Relaxed structures: Fm-3m Mg2Sn(110) on C2/c BiVO4(11-1)

3 cells of Mg2Sn(110) on 3 of BiVO4(11-1), with [001] along [112]; the film is strained by +4.3% and −3.3% in the plane and +0.0% along its normal. The learned potential PET-MAD placed the film on the substrate, for up to three pairs of terminations. DFT then relaxed up to 6 Å on each side of the interface, with the rest of the substrate held and the rest of the film rigid, and the same atoms of each slab alone.

The interface (24 Bi, 60 Mg, 96 O, 30 Sn and 24 V atoms), relaxed in r2SCAN+rVV10:
234
Lattice="-2.5597 6.3216 0 -12.7934 -6.3216 0 0 0 56" pbc="T T F"
O -11.943 -1.869 7.461
O -6.826 -1.869 7.461
O -4.268 4.453 7.461
Bi -10.269 0.012 7.682
Bi -5.151 0.012 7.682
Bi -0.034 0.012 7.682
O -13.422 -4.153 7.864
O -10.864 2.168 7.864
O -5.747 2.168 7.864
O -10.961 -5.207 8.318
O -8.403 1.114 8.318
O -3.285 1.114 8.318
V -12.902 -2.681 8.53
V -7.784 -2.681 8.53
V -5.226 3.641 8.53
O -14.329 -1.641 8.816
O -9.211 -1.641 8.816
O -4.093 -1.641 8.816
O -11.356 -0.081 9.531
O -6.238 -0.081 9.531
O -1.121 -0.081 9.531
V -12.767 0.969 9.818
V -7.649 0.969 9.818
V -2.532 0.969 9.818
O -12.089 -2.909 10.074
O -6.971 -2.909 10.074
O -4.413 3.413 10.074
O -9.539 -3.954 10.588
O -6.981 2.368 10.588
O -1.863 2.368 10.588
O -13.952 0.374 10.85
O -8.834 0.374 10.85
O -3.716 0.374 10.85
Bi -10.274 -1.753 10.92
Bi -5.156 -1.753 10.92
Bi -2.598 4.568 10.92
Bi -12.812 -4.308 12.153
Bi -10.254 2.014 12.153
Bi -5.136 2.014 12.153
O -11.545 -0.1 12.291
O -6.428 -0.1 12.291
O -1.31 -0.1 12.291
O -13.514 -2.045 12.504
O -8.396 -2.045 12.504
O -5.838 4.277 12.504
O -10.955 -2.995 12.924
O -8.397 3.327 12.924
O -3.279 3.327 12.924
V -12.791 -0.69 13.302
V -7.673 -0.69 13.302
V -2.555 -0.691 13.302
O -14.061 0.441 13.581
O -8.944 0.441 13.581
O -3.826 0.441 13.581
O -11.52 1.874 14.183
O -6.403 1.874 14.183
O -1.285 1.874 14.183
V -10.232 -3.316 14.462
V -7.674 3.005 14.462
V -2.556 3.005 14.462
O -12.067 -1.012 14.84
O -6.95 -1.012 14.84
O -4.392 5.309 14.84
O -9.509 -1.962 15.26
O -4.391 -1.962 15.26
O -1.833 4.359 15.26
O -11.503 -3.871 15.487
O -8.945 2.45 15.487
O -3.827 2.45 15.487
Bi -12.791 -5.975 15.637
Bi -10.232 0.347 15.637
Bi -5.115 0.347 15.637
Bi -12.791 -2.288 16.802
Bi -7.674 -2.288 16.802
Bi -5.116 4.034 16.802
O -8.962 -4.391 16.952
O -6.404 1.93 16.952
O -1.286 1.93 16.952
O -13.515 0.021 17.178
O -8.398 0.021 17.178
O -3.28 0.021 17.178
O -10.956 -0.929 17.598
O -5.839 -0.929 17.598
O -3.281 5.393 17.598
V -10.232 -4.946 17.976
V -7.674 1.375 17.976
V -2.557 1.375 17.976
O -11.503 -3.815 18.256
O -8.945 2.506 18.256
O -3.828 2.506 18.256
O -14.08 -2.382 18.857
O -8.962 -2.382 18.857
O -6.404 3.94 18.857
V -10.233 -1.251 19.137
V -5.116 -1.251 19.137
V -2.558 5.071 19.137
O -12.069 1.054 19.515
O -6.951 1.054 19.515
O -1.834 1.054 19.515
O -14.601 0.084 19.929
O -9.544 0.079 19.973
O -4.388 0.072 19.969
O -11.567 -1.776 20.155
O -6.415 -1.786 20.178
Bi -12.772 -3.857 20.252
Bi -5.091 2.405 20.287
Bi -10.186 2.495 20.283
O -3.777 4.518 20.253
Bi -12.746 -0.221 21.368
Bi -7.645 -0.191 21.427
Bi -2.503 -0.253 21.457
O -13.939 -2.322 21.612
O -3.229 2.155 21.712
O -8.705 -2.349 21.776
O -8.481 2.292 21.833
O -6.199 3.948 21.789
O -11.039 -3.933 21.91
O -5.936 1.136 22.212
O -0.644 0.914 22.446
O -11.132 1.301 22.536
V -2.524 3.478 22.544
V -10.15 -2.696 22.657
V -7.635 3.538 22.658
O -11.013 -1.215 22.79
O -5.994 -1.34 22.912
O -3.714 4.644 23.124
O -14.019 -0.658 23.662
O -3.596 -0.116 23.667
V -5.2 0.597 23.689
O -8.729 -0.095 23.774
V -12.79 -5.959 23.923
V -10.455 0.581 23.908
O -1.812 2.858 24.031
O -7.251 2.98 24.248
O -4.513 2.118 24.254
O -9.763 -2.981 24.382
Bi -12.777 -2.368 24.673
O -12.036 -4.665 24.834
Bi -7.779 -1.94 24.907
Mg -2.734 1.325 24.887
O -9.892 1.943 24.859
Bi -5.05 4.092 24.977
Mg -7.985 1.339 25.076
O -1.235 -0.018 25.226
O -11.718 0.12 25.165
O -6.197 0.248 25.152
Mg -10.205 -4.541 25.482
Mg -3.001 5.894 26.976
Mg -11.384 -0.225 27.126
Mg -5.88 -0.028 27.117
Sn -8.689 -0.554 27.328
Sn -3.473 2.74 27.263
Sn -13.63 -2.298 27.41
Sn -9.342 -4.258 29.038
Sn -4.998 -1.938 29.209
Mg -8.98 1.652 29.168
Mg -12.136 -3.63 29.424
Mg -3.652 0.706 29.422
Mg -13.481 -0.325 29.539
Mg -4.784 3.955 29.469
Mg -7.797 -1.772 29.604
Sn -0.896 0.229 29.565
Mg -9.989 -2.491 31.776
Sn -12.794 -1.969 31.776
Mg -5.725 -0.384 31.776
Sn -8.53 0.138 31.776
Mg -11.333 0.662 31.778
Mg -1.46 1.723 31.776
Sn -4.265 2.245 31.776
Mg -7.069 2.769 31.778
Mg -2.804 4.877 31.778
Sn -9.382 -4.077 34.158
Mg -12.186 -3.552 34.16
Sn -5.118 -1.969 34.158
Mg -7.921 -1.445 34.16
Mg -13.402 -0.384 34.157
Sn -0.853 0.138 34.158
Mg -3.657 0.662 34.16
Mg -9.137 1.723 34.157
Mg -4.873 3.83 34.157
Mg -9.989 -2.491 36.539
Sn -12.794 -1.969 36.54
Mg -5.725 -0.384 36.539
Sn -8.53 0.138 36.54
Mg -11.333 0.662 36.541
Mg -1.46 1.723 36.539
Sn -4.265 2.245 36.54
Mg -7.069 2.769 36.541
Mg -2.804 4.877 36.541
Sn -9.382 -4.077 38.922
Mg -12.186 -3.552 38.923
Sn -5.118 -1.969 38.922
Mg -7.921 -1.445 38.923
Mg -13.402 -0.384 38.921
Sn -0.853 0.138 38.922
Mg -3.657 0.662 38.923
Mg -9.137 1.723 38.921
Mg -4.873 3.83 38.921
Mg -9.989 -2.491 41.303
Sn -12.794 -1.969 41.304
Mg -5.725 -0.384 41.303
Sn -8.53 0.138 41.304
Mg -11.333 0.662 41.305
Mg -1.46 1.723 41.303
Sn -4.265 2.245 41.304
Mg -7.069 2.769 41.305
Mg -2.804 4.877 41.305
Sn -9.382 -4.077 43.686
Mg -12.186 -3.552 43.687
Sn -5.118 -1.969 43.686
Mg -7.921 -1.445 43.687
Mg -13.402 -0.384 43.685
Sn -0.853 0.138 43.686
Mg -3.657 0.662 43.687
Mg -9.137 1.723 43.685
Mg -4.873 3.83 43.685
Mg -9.979 -2.539 46.101
Sn -12.795 -1.968 46.088
Mg -5.714 -0.432 46.101
Sn -8.53 0.139 46.088
Mg -11.34 0.714 46.1
Mg -1.45 1.675 46.101
Sn -4.266 2.247 46.088
Mg -7.075 2.821 46.1
Mg -2.811 4.929 46.1
Mg -12.155 -3.709 48.286
Mg -7.89 -1.602 48.286
Mg -13.43 -0.219 48.278
Mg -3.626 0.505 48.286
Mg -9.165 1.889 48.278
Mg -4.901 3.996 48.278
Sn -9.382 -4.072 48.57
Sn -5.117 -1.965 48.57
Sn -0.853 0.142 48.57

The strained slab of Fm-3m Mg2Sn(110) alone (60 Mg and 30 Sn atoms), relaxed in r2SCAN+rVV10:
90
Lattice="-2.5597 6.3216 0 -12.7934 -6.3216 0 0 0 35.84" pbc="T T F"
Sn -12.827 -1.978 7.082
Sn -8.562 0.129 7.083
Sn -4.297 2.237 7.081
Mg -10.05 -2.336 7.374
Mg -5.786 -0.229 7.374
Mg -11.335 0.49 7.366
Mg -1.52 1.88 7.373
Mg -7.069 2.597 7.365
Mg -2.805 4.704 7.366
Mg -13.423 -0.445 9.55
Mg -9.158 1.662 9.55
Mg -4.894 3.769 9.55
Sn -9.414 -4.088 9.563
Mg -12.225 -3.511 9.55
Sn -5.15 -1.981 9.563
Mg -7.96 -1.405 9.551
Sn -0.886 0.127 9.563
Mg -3.696 0.702 9.551
Mg -10.021 -2.504 11.964
Sn -12.826 -1.982 11.965
Mg -5.757 -0.396 11.964
Sn -8.561 0.125 11.965
Mg -11.365 0.65 11.966
Mg -1.492 1.711 11.964
Sn -4.297 2.232 11.965
Mg -7.101 2.757 11.966
Mg -2.836 4.864 11.966
Sn -9.414 -4.089 14.347
Mg -12.218 -3.565 14.348
Sn -5.149 -1.982 14.347
Mg -7.953 -1.457 14.348
Mg -13.433 -0.396 14.346
Sn -0.885 0.125 14.347
Mg -3.689 0.65 14.348
Mg -9.169 1.711 14.346
Mg -4.904 3.818 14.346
Mg -10.021 -2.504 16.728
Sn -12.826 -1.982 16.729
Mg -5.757 -0.396 16.728
Sn -8.561 0.125 16.729
Mg -11.365 0.65 16.73
Mg -1.492 1.711 16.728
Sn -4.297 2.232 16.729
Mg -7.101 2.757 16.73
Mg -2.836 4.864 16.73
Sn -9.414 -4.089 19.111
Mg -12.218 -3.565 19.112
Sn -5.149 -1.982 19.111
Mg -7.953 -1.457 19.112
Mg -13.433 -0.396 19.11
Sn -0.885 0.125 19.111
Mg -3.689 0.65 19.112
Mg -9.169 1.711 19.11
Mg -4.904 3.818 19.11
Mg -10.021 -2.504 21.492
Sn -12.826 -1.982 21.492
Mg -5.757 -0.396 21.492
Sn -8.561 0.125 21.492
Mg -11.365 0.65 21.494
Mg -1.492 1.711 21.492
Sn -4.297 2.232 21.492
Mg -7.101 2.757 21.494
Mg -2.836 4.864 21.494
Sn -9.414 -4.089 23.874
Mg -12.218 -3.565 23.876
Sn -5.149 -1.982 23.874
Mg -7.953 -1.457 23.876
Mg -13.433 -0.396 23.874
Sn -0.885 0.125 23.874
Mg -3.689 0.65 23.876
Mg -9.169 1.711 23.874
Mg -4.904 3.818 23.874
Mg -10.011 -2.552 26.289
Sn -12.827 -1.98 26.276
Mg -5.746 -0.445 26.289
Sn -8.562 0.127 26.276
Mg -11.372 0.702 26.288
Mg -1.482 1.663 26.289
Sn -4.298 2.234 26.276
Mg -7.107 2.809 26.288
Mg -2.843 4.916 26.288
Mg -12.187 -3.722 28.474
Mg -7.922 -1.615 28.474
Mg -13.462 -0.231 28.466
Mg -3.658 0.493 28.474
Mg -9.197 1.876 28.466
Mg -4.933 3.983 28.466
Sn -9.413 -4.085 28.759
Sn -5.149 -1.978 28.759
Sn -0.884 0.13 28.759
